Relaxed structures: P-3m1 Ge2Sb2Te5(0001) on P41212 MgAs4(100)

11 cells of Ge2Sb2Te5(0001) on 2 of MgAs4(100), with [5-4-10] along [010]; the film is strained by +4.5% and −4.5% in the plane and +0.5% along its normal. The learned potential PET-MAD placed the film on the substrate, for up to three pairs of terminations. DFT then relaxed up to 6 Å on each side of the interface, with the rest of the substrate held and the rest of the film rigid, and the same atoms of each slab alone.

The strained slab of P-3m1 Ge2Sb2Te5(0001) alone (44 Ge, 44 Sb and 110 Te atoms), relaxed in r2SCAN+rVV10:
198
Lattice="10.801 0 0 0 15.8457 0 0 0 44.8" pbc="T T F"
Te 6.599 0.54 6.532
Te 2.67 1.981 6.533
Te 9.543 3.421 6.532
Te 5.616 4.862 6.533
Te 1.688 6.302 6.533
Te 8.561 7.742 6.532
Te 4.634 9.183 6.533
Te 0.705 10.623 6.533
Te 7.58 12.064 6.532
Te 3.652 13.505 6.534
Te 10.525 14.945 6.533
Sb 4.196 0.194 8.233
Sb 0.267 1.633 8.232
Sb 7.141 3.074 8.232
Sb 3.213 4.515 8.233
Sb 10.086 5.954 8.232
Sb 6.159 7.396 8.233
Sb 2.231 8.836 8.233
Sb 9.104 10.276 8.233
Sb 5.178 11.717 8.233
Sb 1.249 13.157 8.232
Sb 8.123 14.598 8.233
Te 8.711 1 10.261
Te 4.783 2.44 10.26
Te 0.856 3.88 10.26
Te 7.729 5.321 10.261
Te 3.801 6.762 10.261
Te 10.674 8.202 10.26
Te 6.747 9.643 10.261
Te 2.819 11.083 10.261
Te 9.693 12.524 10.26
Te 5.765 13.964 10.261
Te 1.837 15.405 10.26
Ge 6.25 0.735 11.944
Ge 2.323 2.176 11.944
Ge 9.196 3.616 11.944
Ge 5.268 5.057 11.944
Ge 1.341 6.497 11.944
Ge 8.214 7.938 11.944
Ge 4.287 9.378 11.944
Ge 0.359 10.819 11.944
Ge 7.232 12.259 11.944
Ge 3.305 13.7 11.944
Ge 10.178 15.14 11.944
Te 4.035 0.028 13.686
Te 0.108 1.469 13.686
Te 6.981 2.909 13.686
Te 3.053 4.35 13.686
Te 9.927 5.79 13.686
Te 5.999 7.231 13.686
Te 2.071 8.671 13.686
Te 8.945 10.112 13.686
Te 5.017 11.552 13.686
Te 1.089 12.993 13.686
Te 7.963 14.433 13.686
Ge 8.539 1.213 15.425
Ge 4.611 2.654 15.425
Ge 0.684 4.094 15.425
Ge 7.557 5.535 15.425
Ge 3.63 6.975 15.425
Ge 10.503 8.416 15.425
Ge 6.575 9.856 15.425
Ge 2.647 11.297 15.425
Ge 9.521 12.737 15.425
Ge 5.593 14.178 15.425
Ge 1.666 15.618 15.425
Te 6.288 0.537 17.088
Te 2.36 1.978 17.088
Te 9.233 3.418 17.088
Te 5.306 4.859 17.088
Te 1.378 6.299 17.088
Te 8.252 7.74 17.088
Te 4.324 9.18 17.088
Te 0.396 10.621 17.088
Te 7.27 12.061 17.088
Te 3.342 13.502 17.088
Te 10.215 14.942 17.088
Sb 3.914 0.197 19.13
Sb 10.787 1.637 19.13
Sb 6.859 3.078 19.13
Sb 2.932 4.518 19.13
Sb 9.805 5.959 19.13
Sb 5.878 7.399 19.13
Sb 1.95 8.84 19.13
Sb 8.823 10.28 19.13
Sb 4.896 11.721 19.13
Sb 0.968 13.161 19.13
Sb 7.841 14.602 19.13
Te 8.492 1.037 20.831
Te 4.564 2.478 20.831
Te 0.637 3.918 20.831
Te 7.51 5.359 20.831
Te 3.582 6.799 20.831
Te 10.456 8.24 20.831
Te 6.528 9.681 20.831
Te 2.6 11.121 20.831
Te 9.474 12.562 20.831
Te 5.546 14.002 20.831
Te 1.619 15.443 20.831
Te 6.419 0.566 23.965
Te 2.492 2.006 23.965
Te 9.365 3.447 23.965
Te 5.437 4.887 23.965
Te 1.51 6.328 23.965
Te 8.383 7.768 23.965
Te 4.455 9.209 23.965
Te 0.528 10.649 23.965
Te 7.401 12.09 23.965
Te 3.474 13.53 23.965
Te 10.347 14.971 23.965
Sb 4.043 0.194 25.667
Sb 0.115 1.634 25.667
Sb 6.988 3.075 25.667
Sb 3.061 4.515 25.667
Sb 9.934 5.956 25.667
Sb 6.006 7.396 25.667
Sb 2.079 8.837 25.667
Sb 8.952 10.277 25.667
Sb 5.025 11.718 25.667
Sb 1.097 13.158 25.667
Sb 7.97 14.599 25.667
Te 8.638 1.021 27.706
Te 4.71 2.462 27.706
Te 0.783 3.902 27.706
Te 7.656 5.343 27.706
Te 3.728 6.783 27.706
Te 10.602 8.224 27.706
Te 6.674 9.664 27.706
Te 2.746 11.105 27.706
Te 9.62 12.545 27.706
Te 5.692 13.986 27.706
Te 1.764 15.426 27.706
Ge 6.25 0.735 29.364
Ge 2.323 2.176 29.364
Ge 9.196 3.616 29.364
Ge 5.268 5.057 29.364
Ge 1.341 6.497 29.364
Ge 8.214 7.938 29.364
Ge 4.287 9.378 29.364
Ge 0.359 10.819 29.364
Ge 7.232 12.259 29.364
Ge 3.305 13.7 29.364
Ge 10.178 15.14 29.364
Te 4.035 0.028 31.106
Te 0.108 1.469 31.106
Te 6.981 2.909 31.106
Te 3.053 4.35 31.106
Te 9.927 5.79 31.106
Te 5.999 7.231 31.106
Te 2.071 8.671 31.106
Te 8.945 10.112 31.106
Te 5.017 11.552 31.106
Te 1.089 12.993 31.106
Te 7.963 14.433 31.106
Ge 8.539 1.213 32.844
Ge 4.611 2.654 32.844
Ge 0.684 4.094 32.844
Ge 7.557 5.535 32.844
Ge 3.63 6.975 32.844
Ge 10.503 8.416 32.844
Ge 6.575 9.856 32.844
Ge 2.647 11.297 32.844
Ge 9.521 12.737 32.844
Ge 5.593 14.178 32.844
Ge 1.666 15.618 32.844
Te 6.202 0.538 34.511
Te 2.274 1.979 34.511
Te 9.148 3.419 34.511
Te 5.22 4.86 34.511
Te 1.292 6.3 34.511
Te 8.166 7.741 34.511
Te 4.238 9.181 34.511
Te 0.311 10.622 34.511
Te 7.184 12.062 34.511
Te 3.256 13.503 34.511
Te 10.13 14.943 34.511
Sb 3.758 0.186 36.545
Sb 10.631 1.627 36.545
Sb 6.704 3.067 36.545
Sb 2.776 4.508 36.545
Sb 9.649 5.948 36.545
Sb 5.722 7.389 36.545
Sb 1.794 8.829 36.545
Sb 8.668 10.27 36.545
Sb 4.74 11.71 36.545
Sb 0.812 13.151 36.545
Sb 7.686 14.591 36.545
Te 8.31 1.016 38.252
Te 4.382 2.457 38.252
Te 0.455 3.897 38.252
Te 7.328 5.338 38.252
Te 3.401 6.778 38.252
Te 10.274 8.219 38.252
Te 6.346 9.659 38.252
Te 2.419 11.1 38.252
Te 9.292 12.54 38.252
Te 5.364 13.981 38.252
Te 1.437 15.421 38.252

The interface (144 As, 44 Ge, 36 Mg, 44 Sb and 110 Te atoms), relaxed in r2SCAN+rVV10:
378
Lattice="10.801 0 0 0 15.8457 0 0 0 71.68" pbc="T T F"
As 3.163 13.802 6.595
As 8.564 13.802 6.595
Mg 1.707 11.593 6.799
Mg 7.108 11.593 6.799
As 2.862 9.39 7.316
As 8.262 9.39 7.316
As 0.354 0.22 7.839
As 5.755 0.22 7.839
As 4.816 12.487 7.799
As 10.216 12.487 7.799
As 2.418 14.98 8.601
As 7.819 14.98 8.601
Mg 1.173 8.073 8.86
Mg 6.573 8.073 8.86
As 5.264 2.165 8.967
As 10.665 2.165 8.967
As 3.48 10.894 9.141
As 8.881 10.894 9.141
As 4.889 5.956 9.28
As 10.289 5.956 9.28
As 0.485 13.808 9.58
As 5.886 13.808 9.58
As 1.848 3.292 9.823
As 7.248 3.292 9.823
As 0.074 10.016 10.217
As 5.475 10.016 10.217
As 3.167 7.163 10.489
As 8.568 7.163 10.489
Mg 4.325 0.043 10.572
Mg 9.725 0.043 10.572
As 0.377 4.742 11.184
As 5.778 4.742 11.184
Mg 1.678 11.896 11.208
Mg 7.079 11.896 11.208
As 2.805 1.98 11.625
As 8.206 1.98 11.625
As 4.465 8.673 11.934
As 9.866 8.673 11.934
As 3.265 13.885 12.078
As 8.665 13.885 12.078
As 2.162 5.942 12.321
As 7.563 5.942 12.321
As 0.946 0.746 12.558
As 6.346 0.746 12.558
As 2.577 9.904 12.736
As 7.977 9.904 12.736
As 5.04 12.63 13.143
As 10.44 12.63 13.143
Mg 3.766 3.961 13.264
Mg 9.167 3.961 13.264
Mg 1.066 7.923 13.832
Mg 6.467 7.923 13.832
As 2.34 15.1 13.952
As 7.74 15.1 13.952
As 5.277 1.98 14.36
As 10.677 1.98 14.36
As 3.646 11.138 14.537
As 9.047 11.138 14.537
As 4.862 5.942 14.774
As 10.263 5.942 14.774
As 0.538 13.865 15.021
As 5.939 13.865 15.021
As 1.754 3.215 15.258
As 7.155 3.215 15.258
As 0.124 9.903 15.436
As 5.524 9.903 15.436
As 3.061 7.177 15.844
As 8.461 7.177 15.844
Mg 4.334 0 15.964
Mg 9.735 0 15.964
Mg 1.634 11.884 16.532
Mg 7.035 11.884 16.532
As 0.361 4.708 16.652
As 5.761 4.708 16.652
As 2.824 1.981 17.06
As 8.224 1.981 17.06
As 4.455 8.669 17.237
As 9.855 8.669 17.237
As 3.238 13.865 17.474
As 8.639 13.865 17.474
As 2.162 5.942 17.722
As 7.563 5.942 17.722
As 0.946 0.746 17.959
As 6.346 0.746 17.959
As 2.577 9.904 18.136
As 7.977 9.904 18.136
As 5.04 12.63 18.544
As 10.44 12.63 18.544
Mg 3.766 3.961 18.664
Mg 9.167 3.961 18.664
Mg 1.066 7.923 19.232
Mg 6.467 7.923 19.232
As 2.34 15.1 19.352
As 7.74 15.1 19.352
As 5.277 1.98 19.76
As 10.677 1.98 19.76
As 3.646 11.138 19.938
As 9.047 11.138 19.938
As 4.862 5.942 20.175
As 10.263 5.942 20.175
As 0.538 13.865 20.422
As 5.939 13.865 20.422
As 1.754 3.215 20.659
As 7.155 3.215 20.659
As 0.124 9.903 20.836
As 5.524 9.903 20.836
As 3.061 7.177 21.244
As 8.461 7.177 21.244
Mg 4.334 0 21.364
Mg 9.735 0 21.364
Mg 1.634 11.884 21.932
Mg 7.035 11.884 21.932
As 0.361 4.708 22.053
As 5.761 4.708 22.053
As 2.824 1.981 22.46
As 8.224 1.981 22.46
As 4.455 8.669 22.638
As 9.855 8.669 22.638
As 3.238 13.865 22.875
As 8.639 13.865 22.875
As 2.162 5.942 23.122
As 7.563 5.942 23.122
As 0.946 0.746 23.359
As 6.346 0.746 23.359
As 2.577 9.904 23.537
As 7.977 9.904 23.537
As 5.04 12.63 23.944
As 10.44 12.63 23.944
Mg 3.766 3.961 24.065
Mg 9.167 3.961 24.065
Mg 1.066 7.923 24.633
Mg 6.467 7.923 24.633
As 2.34 15.1 24.753
As 7.74 15.1 24.753
As 5.277 1.98 25.161
As 10.677 1.98 25.161
As 3.646 11.138 25.338
As 9.047 11.138 25.338
As 4.83 6 25.647
As 10.267 5.966 25.626
As 0.56 13.848 25.805
As 5.978 13.843 25.83
As 7.163 3.225 25.953
As 1.776 3.161 26.056
As 0.064 9.868 26.248
As 5.456 9.87 26.341
Mg 4.373 0.008 26.688
As 8.434 7.153 26.745
Mg 9.768 15.784 26.696
As 3.042 7.188 26.842
Mg 1.677 11.845 27.204
As 0.506 4.745 27.446
As 5.882 4.735 27.424
Mg 7.05 11.788 27.394
As 8.246 1.897 27.64
As 2.707 1.811 27.829
As 9.836 8.664 28.109
As 3.279 13.918 28.08
As 4.359 8.754 28.251
As 8.715 13.793 28.264
As 6.319 0.865 28.662
As 2.196 5.921 28.733
As 7.573 5.949 28.676
As 0.698 0.815 28.838
Mg 9.335 3.888 29.012
As 2.309 9.93 28.956
Mg 3.927 3.819 29.051
As 7.87 9.766 29.159
As 10.478 12.355 29.223
As 4.884 12.618 29.34
As 2.282 15.068 29.953
As 7.661 15.092 30.015
As 5.76 2.395 30.512
As 10.784 2.297 30.658
As 9.251 10.896 30.718
As 3.181 11.397 30.69
As 1.237 13.094 31.003
As 5.804 13.976 31.136
Mg 8.309 1.603 31.204
Mg 4.314 0.364 31.354
Te 7.556 12.066 33.11
Te 2.639 1.891 33.317
Te 8.556 7.791 33.326
Te 4.635 9.24 33.331
Te 9.498 3.49 33.421
Te 5.597 4.921 33.361
Te 1.671 6.356 33.356
Te 0.712 10.594 33.369
Te 10.485 14.968 33.415
Te 6.667 0.584 33.487
Te 3.597 13.55 33.516
Sb 9.064 10.277 34.949
Sb 6.15 7.446 35.046
Sb 0.191 1.607 35.091
Sb 7.107 3.194 35.135
Sb 3.189 4.595 35.073
Sb 10.082 6.07 35.124
Sb 2.259 8.844 35.075
Sb 5.231 11.719 35.057
Sb 1.189 13.124 35.143
Sb 8.102 14.537 35.108
Sb 4.096 0.253 35.232
Te 8.71 0.969 37.081
Te 0.836 3.905 37.136
Te 7.738 5.381 37.148
Te 3.814 6.746 37.079
Te 10.695 8.243 37.13
Te 6.746 9.645 37.135
Te 2.841 11.105 37.108
Te 1.824 15.429 37.111
Te 4.764 2.493 37.165
Te 9.665 12.51 37.157
Te 5.756 13.97 37.154
Ge 6.249 0.756 38.814
Ge 2.321 2.196 38.814
Ge 9.195 3.637 38.814
Ge 5.267 5.077 38.814
Ge 1.339 6.518 38.814
Ge 8.213 7.958 38.814
Ge 4.285 9.399 38.814
Ge 0.358 10.839 38.814
Ge 7.231 12.28 38.814
Ge 3.303 13.72 38.814
Ge 10.177 15.161 38.814
Te 4.034 0.049 40.556
Te 0.106 1.489 40.556
Te 6.98 2.93 40.556
Te 3.052 4.371 40.556
Te 9.925 5.811 40.556
Te 5.998 7.252 40.556
Te 2.07 8.692 40.556
Te 8.944 10.133 40.556
Te 5.016 11.573 40.556
Te 1.088 13.014 40.556
Te 7.962 14.454 40.556
Ge 8.538 1.234 42.294
Ge 4.61 2.674 42.294
Ge 0.682 4.115 42.294
Ge 7.556 5.555 42.294
Ge 3.628 6.996 42.294
Ge 10.502 8.436 42.294
Ge 6.574 9.877 42.294
Ge 2.646 11.317 42.294
Ge 9.52 12.758 42.294
Ge 5.592 14.198 42.294
Ge 1.664 15.639 42.294
Te 6.287 0.558 43.958
Te 2.359 1.998 43.958
Te 9.232 3.439 43.958
Te 5.305 4.879 43.958
Te 1.377 6.32 43.958
Te 8.25 7.76 43.958
Te 4.323 9.201 43.958
Te 0.395 10.641 43.958
Te 7.268 12.082 43.958
Te 3.341 13.522 43.958
Te 10.214 14.963 43.958
Sb 3.913 0.217 45.999
Sb 10.786 1.658 45.999
Sb 6.858 3.098 45.999
Sb 2.931 4.539 45.999
Sb 9.804 5.98 45.999
Sb 5.876 7.42 45.999
Sb 1.949 8.861 45.999
Sb 8.822 10.301 45.999
Sb 4.894 11.742 45.999
Sb 0.967 13.182 45.999
Sb 7.84 14.623 45.999
Te 8.491 1.058 47.701
Te 4.563 2.499 47.701
Te 0.635 3.939 47.701
Te 7.509 5.38 47.701
Te 3.581 6.82 47.701
Te 10.454 8.261 47.701
Te 6.527 9.701 47.701
Te 2.599 11.142 47.701
Te 9.473 12.582 47.701
Te 5.545 14.023 47.701
Te 1.617 15.463 47.701
Te 6.418 0.586 50.835
Te 2.49 2.027 50.835
Te 9.364 3.467 50.835
Te 5.436 4.908 50.835
Te 1.508 6.348 50.835
Te 8.382 7.789 50.835
Te 4.454 9.23 50.835
Te 0.526 10.67 50.835
Te 7.4 12.111 50.835
Te 3.472 13.551 50.835
Te 10.346 14.992 50.835
Sb 4.041 0.214 52.536
Sb 0.114 1.655 52.536
Sb 6.987 3.095 52.536
Sb 3.059 4.536 52.536
Sb 9.933 5.976 52.536
Sb 6.005 7.417 52.536
Sb 2.078 8.858 52.536
Sb 8.951 10.298 52.536
Sb 5.023 11.739 52.536
Sb 1.096 13.179 52.536
Sb 7.969 14.62 52.536
Te 8.637 1.042 54.576
Te 4.709 2.482 54.576
Te 0.781 3.923 54.576
Te 7.655 5.363 54.576
Te 3.727 6.804 54.576
Te 10.6 8.244 54.576
Te 6.673 9.685 54.576
Te 2.745 11.125 54.576
Te 9.618 12.566 54.576
Te 5.691 14.006 54.576
Te 1.763 15.447 54.576
Ge 6.249 0.756 56.234
Ge 2.321 2.196 56.234
Ge 9.195 3.637 56.234
Ge 5.267 5.077 56.234
Ge 1.339 6.518 56.234
Ge 8.213 7.958 56.234
Ge 4.285 9.399 56.234
Ge 0.358 10.839 56.234
Ge 7.231 12.28 56.234
Ge 3.303 13.72 56.234
Ge 10.177 15.161 56.234
Te 4.034 0.049 57.975
Te 0.106 1.489 57.975
Te 6.98 2.93 57.975
Te 3.052 4.371 57.975
Te 9.925 5.811 57.975
Te 5.998 7.252 57.975
Te 2.07 8.692 57.975
Te 8.944 10.133 57.975
Te 5.016 11.573 57.975
Te 1.088 13.014 57.975
Te 7.962 14.454 57.975
Ge 8.538 1.234 59.714
Ge 4.61 2.674 59.714
Ge 0.682 4.115 59.714
Ge 7.556 5.555 59.714
Ge 3.628 6.996 59.714
Ge 10.502 8.436 59.714
Ge 6.574 9.877 59.714
Ge 2.646 11.317 59.714
Ge 9.52 12.758 59.714
Ge 5.592 14.198 59.714
Ge 1.664 15.639 59.714
Te 6.201 0.559 61.381
Te 2.273 1.999 61.381
Te 9.146 3.44 61.381
Te 5.219 4.88 61.381
Te 1.291 6.321 61.381
Te 8.165 7.762 61.381
Te 4.237 9.202 61.381
Te 0.309 10.643 61.381
Te 7.183 12.083 61.381
Te 3.255 13.524 61.381
Te 10.128 14.964 61.381
Sb 3.757 0.207 63.415
Sb 10.63 1.647 63.415
Sb 6.702 3.088 63.415
Sb 2.775 4.528 63.415
Sb 9.648 5.969 63.415
Sb 5.721 7.409 63.415
Sb 1.793 8.85 63.415
Sb 8.666 10.29 63.415
Sb 4.739 11.731 63.415
Sb 0.811 13.172 63.415
Sb 7.684 14.612 63.415
Te 8.309 1.037 65.122
Te 4.381 2.477 65.122
Te 0.453 3.918 65.122
Te 7.327 5.358 65.122
Te 3.399 6.799 65.122
Te 10.273 8.239 65.122
Te 6.345 9.68 65.122
Te 2.417 11.121 65.122
Te 9.291 12.561 65.122
Te 5.363 14.002 65.122
Te 1.435 15.442 65.122
